Relaxed surfaces of SiAs4Se8 (P-4)

Miller indices refer to the conventional cell with roughly a = 8.2 Å, c = 5.7 Å. A slab's termination, or an adsorbate's site, needn't be the most stable one. Unless it was free, the lattice is the bulk crystal's, which may come from another functional.

A (001) slab (8 As, 16 Se and 2 Si atoms), relaxed in r2SCAN+rVV10:
26
Lattice="8.1234 0 0 0 8.1234 0 0 0 22.1853" pbc="T T F"
Se 6.33 0.481 6.91
Se 2.859 2.732 6.942
Se 5.264 5.392 6.942
Se 1.793 7.642 6.91
As 7.087 2.472 8.047
As 1.036 5.652 8.047
Si 4.062 4.062 8.353
As 2.471 1.028 8.629
As 5.652 7.095 8.629
Se 5.382 2.82 9.747
Se 2.741 5.303 9.747
Se 0.476 1.808 9.767
Se 7.647 6.316 9.767
Se 6.316 0.476 12.418
Se 2.82 2.741 12.438
Se 5.303 5.382 12.438
Se 1.808 7.647 12.418
As 7.095 2.471 13.557
As 1.028 5.652 13.557
Si 4.062 4.062 13.832
As 2.472 1.036 14.139
As 5.652 7.087 14.139
Se 5.392 2.859 15.243
Se 2.732 5.264 15.243
Se 0.481 1.793 15.275
Se 7.642 6.33 15.275

A (102) slab (16 As, 32 Se and 4 Si atoms), relaxed in r2SCAN+rVV10 with the first 23 atoms held:
52
Lattice="8.1234 0 0 0 17.1347 0 0 0 26.4898" pbc="T T F"
Se 0.465 4.726 10.96
As 1.027 8.916 11.394
Se 6.311 12.054 11.502
Si 4.062 7.311 11.593
Se 1.812 11.172 11.797
Se 7.658 1.289 12.112
As 2.477 4.331 12.252
As 7.096 5.91 12.401
Se 2.73 0.343 12.468
Se 5.3 9.013 12.482
As 5.647 2.383 12.905
Se 2.823 6.488 13.328
Se 5.393 15.129 13.255
Se 0.465 14.158 13.541
As 1.027 1.213 13.975
Se 6.311 4.352 14.082
Si 4.062 16.743 14.174
Se 1.812 3.47 14.378
Se 7.658 10.722 14.693
As 2.477 13.763 14.833
Se 2.73 9.775 15.049
As 7.096 15.342 14.982
Se 5.3 1.31 15.063
Se 7.466 15.894 6.381
Se 2.943 15.745 7.085
As 6.39 0.521 7.626
Se 5.392 13.258 8.066
Se 0.514 12.339 8.342
As 0.847 15.923 8.26
Se 0.385 1.184 8.513
Si 4.16 15.003 8.879
Se 7.649 8.992 9.539
As 2.508 12.056 9.679
Se 5.535 16.598 9.738
As 7.1 13.526 9.759
Se 2.715 8.016 9.893
As 5.649 10.08 10.335
Se 5.405 5.732 10.649
Se 2.82 14.293 10.617
As 5.616 11.836 15.528
Se 0.416 6.428 15.735
Se 5.282 7.428 15.739
Se 2.854 15.91 15.912
As 7.374 8.174 16.533
As 1.089 10.717 16.56
Se 6.346 13.786 16.679
Si 3.999 9.023 16.8
Se 1.833 12.949 16.972
As 2.531 5.93 17.353
Se 5.276 10.73 17.644
Se 2.805 8.185 18.491
Se 1.573 4.643 18.831
